Computed properties of Cr4ZrSe8 (P-3m1)

This crystal was modelled from Cr4TiSe8 (P-3m1; itself a constructed crystal) by replacing Ti by Zr.

Structure relaxed by PBEsol in the program Quantum ESPRESSO. Also run on that structure: the hybrid HSE06 (VASP) and r2SCAN (VASP). Relaxed separately: the machine-learned potential SevenNet-l3i5.

Computing times, on virtual CPUs of a shared Intel Xeon server
Method | k-points | One run
PBEsol (Quantum ESPRESSO) | 5×5×5 | 4.4 min on 8 CPUs
r2SCAN (VASP) | 5×5×5 | not given
mBEEF (VASP) | 5×5×5 | not given
HSE06 (VASP) | 3×3×3 | not given
SevenNet-l3i5 | n/a | under 1 s on 1 CPU
PBEsol+DMFT (w2dynamics) | 6×6×6 | not given
One run is the wall time to compute the 13-atom cell from scratch, at fixed geometry with those k-points, plus any analysis of its bands, orbitals and charges, which differs between methods. DMFT's k-points and times are for primitive cells, which can have fewer atoms, and one run covers its bands and all the iterations of its loop.

The density of states is a broadened average over interpolated bands, and can be 20% or more from the value at the Fermi level itself. Bulk Cr4ZrSe8 was computed with parallel spins. At its relaxed geometry under PBEsol, one antiparallel start ends about 35 meV per magnetic atom higher, and no other order was tried.

data_Cr4ZrSe8
_symmetry_space_group_name_H-M 'P-3m1'
_symmetry_Int_Tables_number 164
_cell_length_a 7.093
_cell_length_b 7.093
_cell_length_c 5.795
_cell_angle_alpha 90
_cell_angle_beta 90
_cell_angle_gamma 120
loop_
_atom_site_label
_atom_site_fract_x
_atom_site_fract_y
_atom_site_fract_z
Zr1 0 0 0.5
Cr1 0 0 0
Cr2 0 0.5 0.5
Se1 0.3333 0.6667 0.2683
Se2 0.3528 0.1764 0.2298

Property | Method and value
Formation energy (eV/atom) | PBEsol gives −0.647, SevenNet-l3i5 gives −0.698
Spin moment per atom (μB) | PBEsol gives 0.83, HSE06 gives 0.91, r2SCAN gives 0.89
Volume per atom (Å³) | PBEsol gives 19.42, SevenNet-l3i5 gives 21.24
Bulk modulus (GPa) | SevenNet-l3i5 gives 52
Density of states within 0.4 eV of E_F (states/eV per atom) | PBEsol gives 0.43, r2SCAN gives 0.30

It has no band gap in PBEsol, and the states at the Fermi level are mainly Cr d and Se p. Dynamical mean-field theory (PBEsol+DMFT in w2dynamics; U = 4.5 eV and J = 0.7 eV on Cr d; a static U of 3 eV on Se p) describes the paramagnet at 600 K. Such results depend on U and J, and some true Mott insulators stay metals. The paramagnet is a bad metal, in which d electrons of Cr scatter too strongly to form quasiparticles, so it has no mass enhancement. It has unscreened d moments of up to 3.0 μB.

At 0 K, SevenNet-l3i5 finds no imaginary vibration in a supercell of 26 atoms.